Relaxed structures from a DFT study of these cases:
- an O vacancy with 2 N in place of 2 O beside it near the interface of amorphous HfO2 on amorphous In2O3
- an O vacancy near the interface of amorphous HfO2 on amorphous In2O3

They can include metastable forms and reference structures, such as a clean host or a free molecule. Learned potentials proposed many of the starting structures, and made any amorphous part.

A periodic cell (Hf40In52N2O155), relaxed in HSE06:
249
Lattice="11 0 0 0 11 0 0 0 26.2338" pbc="T T T"
Hf 5.416 5.384 0.129
Hf 7.668 8.171 0.076
O 0.114 9.635 0.141
O 1.647 1.029 0.212
O 9.584 7.277 0.314
O 5.877 9.505 0.323
In 9.522 0.022 0.437
O 10.984 4.53 0.487
O 3.839 6.466 0.628
O 7.584 0.96 0.666
In 1.773 5.707 0.803
O 2.767 3.71 0.998
O 2.978 9.762 1.146
In 0.828 2.778 1.227
In 5.709 0.377 1.427
In 4.406 8.268 1.476
O 8.664 9.416 1.623
O 3.862 1.335 1.681
O 10.016 1.731 1.687
O 6.611 7.484 1.789
In 8.045 2.782 1.97
O 5.596 4.715 2.003
In 10.713 8.417 1.956
O 1.5 7.379 2.176
In 2.275 0.16 2.517
O 6.172 2.099 2.656
In 4.274 3.153 2.674
O 1.105 4.897 2.909
O 8.314 4.631 3.024
O 0.319 10.232 3.131
O 1.4 1.97 3.161
O 5.646 10.208 3.248
In 7.423 9.06 3.26
In 6.615 5.906 3.361
O 4.228 7.561 3.453
In 10.193 5.347 3.555
O 9.943 7.444 3.695
In 10.384 1.325 3.781
In 2.37 6.512 3.849
O 8.371 1.895 3.973
O 3.529 4.505 4.172
In 6.416 0.926 4.513
O 7.149 7.502 4.536
O 2.739 10.576 4.539
O 4.417 1.997 4.648
O 10.478 3.381 4.597
In 1.599 3.611 4.597
In 4.266 9.062 4.906
O 7.901 10.333 4.896
In 0.855 9.638 5.116
In 8.389 3.529 5.366
O 6.459 4.95 5.357
O 2.252 8.074 5.366
O 9.3 5.457 5.623
O 1.328 5.572 5.6
In 8.962 7.494 5.63
O 10.721 0.482 5.663
In 4.825 3.721 5.774
In 3.27 0.904 6.13
O 6.834 2.307 6.153
O 5.132 10.68 6.195
O 1.859 2.542 6.375
O 10.363 8.882 6.45
In 9.003 10.549 6.6
O 4.651 7.903 6.663
In 10.793 4.955 7.012
In 6.065 6.314 7.045
In 2.654 6.717 7.026
O 4.221 5.2 7.22
O 7.598 7.818 7.19
O 4.277 2.374 7.441
O 9.714 3.108 7.394
In 0.361 1.571 7.484
O 1.916 10.899 7.558
In 6.052 1.343 7.796
In 5.747 9.307 7.892
O 7.437 10.731 8.065
O 1.597 5.003 8.167
O 10.065 6.436 8.312
O 10.15 0.072 8.353
In 3.006 3.6 8.537
O 7.269 5.131 8.588
O 1.666 7.675 8.57
In 0.337 9.233 8.581
O 4.73 10.955 8.967
In 8.239 7.13 9.098
O 5.952 7.655 9.143
O 1.544 2.136 9.341
In 8.698 3.482 9.285
In 2.672 0.289 9.548
O 6.646 2.365 9.536
In 0.678 6.052 9.706
O 9.531 8.835 9.692
In 8.639 10.787 9.948
O 10.43 4.343 9.968
O 4.051 4.121 10.22
In 6.026 4.488 10.156
O 1.374 9.94 10.415
O 9.319 1.785 10.594
In 5.622 0.807 10.776
O 6.659 9.987 10.874
In 0.371 2.884 11.044
O 7.86 7.259 11.199
In 5.649 7.963 11.186
O 3.644 1.012 11.293
O 7.805 4.263 11.276
O 3.539 7.393 11.296
O 0.395 7.164 11.42
O 1.628 4.74 11.517
O 5.676 5.846 11.765
In 9.613 8.247 11.803
In 1.956 8.562 11.872
In 3.599 5.38 11.991
O 9.002 10.281 12.024
In 8.26 2.596 12.373
O 6.684 1.233 12.468
O 0.996 1.631 12.72
O 10.224 3.641 12.822
In 7.575 5.81 12.804
In 0.154 5.502 12.893
In 3.117 2.07 12.955
In 10.457 0.059 13.23
O 4.255 3.704 13.246
O 5.762 8.692 13.214
In 7.138 10.28 13.155
O 0.156 9.117 13.27
O 9.419 6.762 13.377
O 3.067 9.035 13.578
O 9.204 1.583 13.965
O 7.12 3.663 14.134
O 1.401 4.095 14.338
O 3.825 6.108 14.257
O 0.803 6.69 14.47
O 3.56 0.985 14.645
Hf 0.09 2.675 14.584
O 6.507 6.147 14.602
O 8.685 9.328 14.647
Hf 4.502 8.05 14.716
In 2.185 10.383 14.827
Hf 5.236 4.439 14.89
O 6.802 0.365 15.098
O 0.449 0.556 15.075
Hf 10.397 8.098 15.058
Hf 7.815 2.322 15.542
O 9.624 3.619 15.561
Hf 2.096 5.636 15.62
O 1.125 8.883 15.814
O 6.086 8.469 15.921
O 3.379 4.083 16.127
O 3.786 9.732 16.124
Hf 4.926 0.589 16.173
O 5.747 2.628 16.166
O 9.135 6.647 16.158
Hf 8.017 10.129 16.424
O 9.001 0.918 16.529
Hf 7.083 6.872 16.495
O 3.154 7.13 16.529
O 0.895 2.345 16.725
O 5.63 5.379 16.776
O 10.023 9.557 16.893
O 0.569 5.399 17.02
Hf 9.52 4.851 17.117
Hf 10.914 0.599 17.238
O 7.948 3.368 17.335
Hf 2.28 8.647 17.482
O 6.257 10.773 17.496
Hf 2.67 2.949 17.619
O 3.7 1.115 17.667
O 7.846 8.453 17.763
O 1.507 10.553 18.021
Hf 6.234 4.062 18.124
O 7.616 5.754 18.234
O 0.621 7.721 18.265
O 4.443 3.358 18.791
Hf 9.879 8.712 18.832
O 8.557 10.47 18.796
O 10.347 1.433 19.02
O 10.185 4.448 18.958
Hf 6.681 9.703 19.122
N 1.959 4.312 19.189
Hf 0.671 5.853 19.286
O 1.957 1.881 19.384
O 3.148 8.928 19.357
Hf 2.996 0.097 19.488
O 5.916 7.916 19.532
O 9.165 7.157 19.895
Hf 0.239 2.99 20.038
O 5 10.507 20
O 6.396 4.529 20.127
Hf 7.214 6.43 20.268
O 10.493 9.849 20.355
Hf 9.086 0.537 20.479
Hf 3.316 3.394 20.509
O 7.258 1.677 20.642
O 0.557 7.357 20.781
O 3.831 1.396 21.111
Hf 4.431 8.47 21.077
O 7.366 10.153 21.07
O 0.162 4.924 21.21
O 9.736 2.387 21.328
O 2.025 10.612 21.288
O 8.418 5.204 21.505
Hf 5.793 0.651 21.683
O 1.477 2.715 21.733
Hf 7.363 3.475 21.77
O 5.574 6.96 21.757
Hf 0.941 8.982 21.842
N 3.281 4.756 21.932
Hf 9.918 6.54 21.964
O 7.928 7.637 22.081
O 2.835 7.954 22.173
O 9.329 0.112 22.444
O 5.58 2.536 22.518
O 4.883 9.874 22.48
Hf 2.412 1.096 22.772
O 10.114 8.537 22.772
Hf 1.398 4.522 22.969
Hf 8.198 9.521 22.998
O 6.437 4.722 23.125
O 0.634 6.459 23.322
Hf 10.083 1.832 23.364
O 8.18 2.788 23.472
Hf 4.445 4.264 23.504
Hf 6.712 6.644 23.487
O 6.794 0.196 23.572
O 0.731 0.732 23.654
O 2.995 2.731 23.885
O 1.279 9.021 23.941
O 10.803 3.654 23.966
O 9.139 6.345 24.018
Hf 2.743 7.19 24.152
O 3.304 0.139 24.344
O 4.768 6.257 24.277
O 6.646 8.592 24.259
O 2.57 5.161 24.517
Hf 5.168 10.098 24.588
Hf 10.596 7.91 24.815
O 9.193 1.2 25.026
O 8.918 9.289 24.973
Hf 7.228 1.916 25.064
O 3.673 8.759 25.073
In 9.472 4.726 25.335
O 5.125 3.64 25.463
O 5.359 0.986 25.557
O 7.014 6.353 25.628
Hf 1.983 10.099 25.601
O 1.35 7.281 25.693
In 3.493 2.134 25.874
O 7.938 3.572 26.172

A periodic cell (Hf40In52N2O155, charge +3, net moment 1 μB), relaxed in HSE06:
249
Lattice="11 0 0 0 11 0 0 0 26.2338" pbc="T T T"
O 1.554 1.128 0.125
Hf 5.261 5.406 0.102
Hf 7.554 8.154 0.05
O 0.037 9.597 0.099
O 9.422 7.124 0.16
O 5.744 9.521 0.277
In 9.487 0.016 0.46
O 3.706 6.539 0.498
O 10.829 4.556 0.568
O 7.545 0.882 0.679
In 1.651 5.722 0.842
O 2.663 3.763 0.897
O 2.843 9.88 1.042
In 0.736 2.797 1.196
In 5.614 0.403 1.409
In 4.206 8.333 1.418
O 3.775 1.4 1.63
O 8.637 9.342 1.557
O 9.943 1.732 1.703
O 6.513 7.498 1.719
In 7.986 2.779 1.972
O 5.485 4.748 1.951
In 10.72 8.484 1.968
O 1.516 7.458 2.124
In 2.222 0.203 2.521
O 6.116 2.11 2.623
In 4.23 3.16 2.674
O 1.073 4.966 2.903
O 8.216 4.656 3.029
O 1.329 2.021 3.128
O 0.273 10.275 3.118
In 7.357 9.13 3.2
O 5.58 10.253 3.22
In 6.483 5.982 3.312
O 4.19 7.6 3.394
In 10.13 5.361 3.498
O 9.923 7.447 3.615
In 10.323 1.395 3.825
In 2.338 6.558 3.828
O 8.309 1.967 3.977
O 3.502 4.533 4.132
In 6.367 0.954 4.545
O 7.098 7.568 4.455
O 2.693 10.635 4.535
O 4.391 2.032 4.638
O 10.439 3.458 4.647
In 1.588 3.634 4.567
O 7.888 10.384 4.844
In 4.234 9.096 4.886
In 0.82 9.694 5.115
In 8.215 3.687 5.236
O 6.397 5.026 5.311
O 2.233 8.126 5.323
In 8.905 7.567 5.524
O 9.265 5.529 5.598
O 1.357 5.613 5.564
O 10.691 0.537 5.685
In 4.793 3.756 5.771
In 3.26 0.941 6.153
O 6.797 2.385 6.17
O 5.089 10.697 6.153
O 1.846 2.579 6.355
O 10.314 8.911 6.399
In 8.967 10.585 6.595
O 4.621 7.948 6.667
In 10.828 4.947 6.863
In 2.668 6.768 6.98
In 6.041 6.364 7.104
O 7.61 7.853 7.132
O 4.198 5.246 7.18
O 4.266 2.413 7.449
In 0.358 1.642 7.536
O 9.901 3.221 7.639
O 1.892 10.958 7.616
In 6.089 1.485 7.908
In 5.692 9.42 7.88
O 1.569 5.068 8.149
O 7.423 10.806 8.056
O 10.12 0.13 8.362
O 1.557 7.74 8.436
In 3.004 3.677 8.528
O 9.866 6.042 8.487
O 7.241 5.206 8.616
In 0.433 9.44 8.564
O 4.725 0.018 9.006
In 8.213 7.282 9.063
O 6.001 7.769 9.111
O 1.57 2.203 9.377
In 9.075 4.066 9.399
In 2.727 0.403 9.625
In 0.657 6.223 9.597
O 6.512 2.345 9.723
O 9.667 8.82 9.654
In 8.673 10.868 9.976
O 4.073 4.33 10.125
In 6.1 4.403 10.178
O 1.458 9.974 10.426
O 10.748 4.583 10.559
O 9.472 1.877 10.656
In 5.584 0.835 10.918
O 6.713 10.041 10.867
In 0.447 2.743 11.169
O 7.991 7.35 11.182
In 5.728 7.995 11.165
O 7.965 4.299 11.272
O 3.637 7.403 11.292
O 3.612 1.133 11.413
O 0.652 7.075 11.475
O 5.825 5.879 11.714
In 9.811 8.235 11.755
In 2.086 8.608 11.858
In 3.755 5.396 11.959
O 9.103 10.243 12.001
O 1.988 4.211 12.113
In 8.365 2.588 12.4
O 6.821 1.2 12.513
In 7.742 5.898 12.706
O 0.987 1.509 12.867
In 0.293 5.394 12.88
In 3.041 2.374 13.026
O 10.291 3.592 13.047
O 4.598 3.697 13.112
In 7.233 10.247 13.131
O 5.846 8.68 13.19
O 0.249 9.043 13.28
In 10.48 10.979 13.315
O 9.611 6.758 13.355
O 3.15 9.11 13.568
O 9.22 1.488 14.05
O 7.273 3.504 14.188
O 4.002 6.119 14.217
O 6.783 6.052 14.543
O 3.566 1.134 14.714
Hf 0.095 2.591 14.71
O 1.508 3.898 14.736
O 0.884 6.458 14.681
Hf 4.556 8.118 14.702
O 8.772 9.242 14.655
Hf 5.476 4.355 14.761
In 2.255 10.485 14.775
Hf 10.507 7.981 15.04
O 6.812 0.287 15.144
O 0.442 0.461 15.191
Hf 7.893 2.175 15.596
Hf 2.491 5.559 15.587
O 9.66 3.529 15.77
O 6.209 8.438 15.847
O 1.206 8.888 15.761
O 3.707 3.915 15.898
O 3.839 9.784 16.103
Hf 4.934 0.606 16.211
O 5.896 2.573 16.259
O 9.255 6.485 16.27
Hf 7.174 6.816 16.414
O 3.375 7.235 16.418
Hf 8.019 9.991 16.407
O 9.011 0.772 16.613
O 5.742 5.372 16.673
O 0.879 2.197 16.876
O 10.059 9.39 16.933
Hf 10.905 0.453 17.277
Hf 9.342 4.714 17.311
Hf 2.648 3.029 17.417
Hf 2.312 8.596 17.384
O 8.003 3.194 17.532
O 6.242 10.686 17.52
O 1.986 5.026 17.592
O 3.633 1.077 17.753
O 7.842 8.34 17.753
Hf 6.218 3.987 17.979
O 1.508 10.472 18.097
O 0.73 7.481 18.156
O 7.614 5.606 18.27
O 4.397 3.382 18.49
O 10.656 4.504 18.767
O 8.57 10.336 18.802
Hf 9.923 8.55 18.852
O 10.43 1.334 19.134
Hf 6.685 9.59 19.089
Hf 1.157 5.839 19.387
O 3.107 8.866 19.351
Hf 3.008 10.974 19.449
O 2.043 2.795 19.481
O 5.816 7.835 19.487
O 8.936 7.19 19.924
O 4.96 10.399 19.976
Hf 0.104 2.958 20.149
O 6.079 4.387 20.098
Hf 7.029 6.37 20.265
O 10.46 9.786 20.333
Hf 9 0.474 20.446
Hf 4.064 3.36 20.438
N 2.951 5.2 20.434
O 7.12 1.576 20.559
O 0.39 7.349 20.634
O 3.691 1.333 20.964
Hf 4.347 8.365 21.049
O 0.256 4.858 21.135
O 7.293 10.101 21.056
O 1.899 10.613 21.239
O 9.416 2.447 21.252
O 8.351 5.088 21.308
Hf 5.693 0.542 21.618
Hf 7.352 3.374 21.708
N 3.07 4.768 21.689
O 5.443 6.803 21.699
Hf 0.83 8.957 21.784
Hf 9.764 6.508 21.857
O 0.864 2.46 22.013
O 7.761 7.567 22.036
O 5.332 2.661 22.114
O 2.697 7.883 22.113
O 9.291 0.089 22.407
O 4.785 9.778 22.438
Hf 2.245 1.082 22.713
O 9.982 8.479 22.679
Hf 8.099 9.481 22.965
Hf 1.155 4.438 23.054
O 6.369 4.662 23.078
O 0.429 6.387 23.24
Hf 10.05 1.808 23.322
O 8.037 2.627 23.409
Hf 4.329 4.341 23.45
O 6.658 0.186 23.492
Hf 6.644 6.593 23.49
O 2.847 2.822 23.676
O 0.688 0.584 23.82
O 8.928 6.299 23.89
O 1.156 8.961 23.882
O 10.568 3.697 24.039
Hf 2.612 7.241 24.15
O 4.664 6.28 24.189
O 6.551 8.573 24.229
O 3.275 0.245 24.258
O 2.502 5.182 24.34
Hf 5.075 10.107 24.568
Hf 10.459 7.865 24.74
O 8.835 9.255 24.913
O 9.189 1.174 25.019
O 3.513 8.837 25.007
Hf 7.239 1.861 25.107
O 4.926 3.709 25.317
O 5.316 1.037 25.53
In 9.287 4.9 25.474
Hf 1.815 10.241 25.468
O 6.894 6.308 25.599
O 1.176 7.156 25.615
In 3.406 2.173 25.808
O 7.816 3.546 26.164

A periodic cell (Hf40In52N2O155, charge +1, net moment 1 μB), relaxed in HSE06:
249
Lattice="11 0 0 0 11 0 0 0 26.2338" pbc="T T T"
Hf 7.583 8.165 0.056
O 0.047 9.6 0.116
O 1.571 1.082 0.215
Hf 5.338 5.429 0.183
O 9.458 7.151 0.178
O 5.774 9.515 0.299
In 9.513 0.024 0.441
O 10.89 4.571 0.574
O 3.753 6.513 0.588
O 7.582 0.893 0.682
In 1.695 5.742 0.852
O 2.7 3.753 0.972
O 2.88 9.848 1.056
In 0.768 2.81 1.226
In 5.666 0.395 1.42
In 4.258 8.328 1.45
O 8.655 9.351 1.576
O 3.824 1.377 1.659
O 9.972 1.734 1.694
O 6.546 7.464 1.735
In 8.027 2.803 1.993
O 5.535 4.734 2.019
In 10.722 8.478 1.983
O 1.516 7.466 2.156
In 2.23 0.2 2.494
O 6.156 2.109 2.622
In 4.242 3.161 2.696
O 8.305 4.705 2.897
O 1.115 4.99 2.934
O 1.376 2.019 3.148
O 0.296 10.272 3.143
In 7.401 9.086 3.23
O 5.641 10.238 3.228
In 6.617 5.918 3.35
O 4.182 7.627 3.422
In 10.161 5.354 3.521
O 9.933 7.453 3.652
In 10.361 1.361 3.791
In 2.343 6.576 3.872
O 8.352 1.97 3.997
O 3.526 4.532 4.181
In 6.425 0.953 4.511
O 7.144 7.531 4.5
O 2.742 10.623 4.505
O 4.437 2.033 4.635
O 10.471 3.423 4.561
In 1.591 3.66 4.606
O 7.937 10.363 4.848
In 4.267 9.099 4.904
In 0.882 9.714 5.157
O 6.493 4.972 5.351
O 2.263 8.128 5.388
In 8.423 3.545 5.464
O 9.323 5.493 5.616
O 1.352 5.617 5.621
In 8.969 7.532 5.583
O 10.709 0.529 5.668
In 4.843 3.758 5.773
In 3.285 0.942 6.11
O 6.836 2.332 6.162
O 5.152 10.71 6.152
O 1.86 2.569 6.363
O 10.372 8.905 6.434
In 9.006 10.564 6.597
O 4.683 7.933 6.651
In 10.819 5.025 7.032
In 2.69 6.749 7.047
In 6.098 6.338 7.059
O 4.257 5.233 7.218
O 7.643 7.837 7.167
O 4.288 2.397 7.426
O 9.728 3.161 7.381
In 0.377 1.595 7.495
O 1.931 10.915 7.508
In 6.067 1.367 7.797
In 5.782 9.333 7.873
O 7.458 10.753 8.051
O 1.629 5.031 8.177
O 10.169 0.09 8.349
O 10.114 6.457 8.373
In 3.019 3.61 8.533
O 7.326 5.146 8.593
O 1.694 7.689 8.589
In 0.354 9.238 8.574
O 4.752 10.967 8.928
In 8.283 7.169 9.093
O 6.01 7.667 9.112
O 1.569 2.145 9.334
In 8.75 3.507 9.31
In 2.702 0.308 9.515
O 6.665 2.386 9.533
O 9.574 8.866 9.712
In 0.736 6.045 9.76
O 10.503 4.318 9.986
In 8.689 10.81 9.982
In 6.068 4.484 10.143
O 4.084 4.15 10.194
O 1.412 9.958 10.369
O 9.336 1.809 10.597
In 5.653 0.825 10.748
O 6.693 10.008 10.825
In 0.416 2.87 11.101
In 5.682 7.98 11.146
O 7.938 7.298 11.198
O 3.683 1.02 11.258
O 7.84 4.257 11.299
O 3.582 7.423 11.269
O 0.461 7.175 11.472
O 1.675 4.786 11.552
O 5.739 5.877 11.719
In 9.689 8.277 11.829
In 2.003 8.612 11.822
In 3.665 5.406 11.948
O 9.011 10.289 12.079
In 8.304 2.578 12.395
O 6.706 1.232 12.454
In 7.668 5.855 12.736
O 1.121 1.749 12.781
In 3.189 2.094 12.931
O 10.238 3.686 12.872
In 0.242 5.526 12.991
In 7.096 10.284 13.12
O 4.383 3.706 13.155
O 5.783 8.685 13.159
O 0.184 9.04 13.343
O 9.498 6.776 13.422
O 3.078 9.082 13.542
In 10.188 10.806 13.699
O 9.257 1.606 14.017
O 7.179 3.451 14.182
O 3.955 6.108 14.2
O 1.485 4.12 14.337
Hf 0.163 2.688 14.549
O 3.672 0.981 14.605
O 6.696 5.975 14.578
O 8.77 9.376 14.642
Hf 4.487 8.115 14.699
Hf 5.384 4.301 14.81
O 0.784 6.512 14.806
In 2.214 10.445 14.788
O 6.883 0.335 15.138
O 0.511 0.596 15.16
Hf 10.443 7.991 15.156
Hf 7.916 2.189 15.602
Hf 2.429 5.547 15.561
O 9.67 3.587 15.684
O 6.177 8.428 15.775
O 1.16 8.92 15.776
O 3.562 3.879 15.99
O 3.824 9.763 16.096
Hf 4.906 0.615 16.221
O 5.866 2.595 16.253
O 9.131 6.486 16.259
O 3.335 7.235 16.381
Hf 7.076 6.815 16.451
Hf 8.054 10.038 16.478
O 9.16 0.776 16.572
O 0.936 2.501 16.649
O 5.648 5.333 16.716
O 9.934 9.166 16.899
Hf 9.313 4.725 17.259
Hf 0.093 0.861 17.405
Hf 2.269 8.587 17.4
O 7.986 3.212 17.479
O 1.781 5.131 17.466
O 6.266 10.747 17.505
O 3.63 1.07 17.679
Hf 2.592 3.202 17.707
O 7.683 8.356 17.77
Hf 6.204 3.972 18.014
O 1.415 10.445 17.985
O 0.685 7.502 18.152
O 7.569 5.607 18.281
O 4.443 3.257 18.596
O 10.548 4.51 18.781
O 8.554 10.335 18.795
Hf 9.948 8.605 18.879
O 10.096 1.575 19.056
O 1.551 1.77 19.062
Hf 6.634 9.637 19.092
O 3.04 8.93 19.339
Hf 2.874 0.12 19.391
Hf 1.013 5.79 19.378
O 5.743 7.893 19.498
N 2.214 4.135 19.782
O 8.931 7.242 19.925
O 4.91 10.486 19.974
O 6.047 4.477 20.131
Hf 0.191 2.97 20.169
Hf 7.014 6.447 20.278
O 10.506 9.898 20.322
Hf 8.957 0.542 20.439
O 7.122 1.66 20.567
Hf 4.129 3.472 20.579
O 0.384 7.396 20.638
O 3.656 1.475 20.951
Hf 4.308 8.491 21.034
O 7.267 10.161 21.049
O 0.089 4.917 21.199
O 9.47 2.492 21.312
O 8.299 5.164 21.332
O 1.961 10.633 21.303
Hf 5.676 0.597 21.612
O 5.43 6.926 21.714
Hf 7.375 3.428 21.76
Hf 0.841 9.003 21.79
N 3.107 4.654 21.877
Hf 9.77 6.542 21.874
O 0.935 2.496 22.025
O 7.764 7.623 22.054
O 2.694 7.921 22.093
O 5.375 2.662 22.198
O 9.279 0.136 22.402
O 4.765 9.872 22.453
O 9.995 8.529 22.688
Hf 2.284 1.112 22.768
Hf 1.215 4.498 23.005
Hf 8.11 9.529 22.973
O 6.344 4.706 23.096
O 0.493 6.457 23.246
Hf 10.087 1.853 23.323
O 8.069 2.702 23.45
O 6.674 0.222 23.497
Hf 6.603 6.639 23.484
Hf 4.306 4.345 23.565
O 0.702 0.623 23.834
O 2.9 2.757 23.875
O 8.986 6.327 23.904
O 1.174 8.995 23.891
O 10.629 3.715 24.049
Hf 2.618 7.248 24.125
O 4.653 6.314 24.23
O 6.558 8.614 24.233
O 3.278 0.212 24.312
O 2.485 5.198 24.414
Hf 5.089 10.127 24.581
Hf 10.486 7.884 24.746
O 8.847 9.275 24.924
O 9.199 1.185 25.008
O 3.546 8.816 25.012
Hf 7.261 1.881 25.117
O 4.981 3.733 25.434
In 9.351 4.89 25.46
Hf 1.85 10.21 25.5
O 5.345 1.036 25.55
O 6.921 6.345 25.587
O 1.216 7.207 25.638
In 3.434 2.16 25.877
O 7.864 3.563 26.173
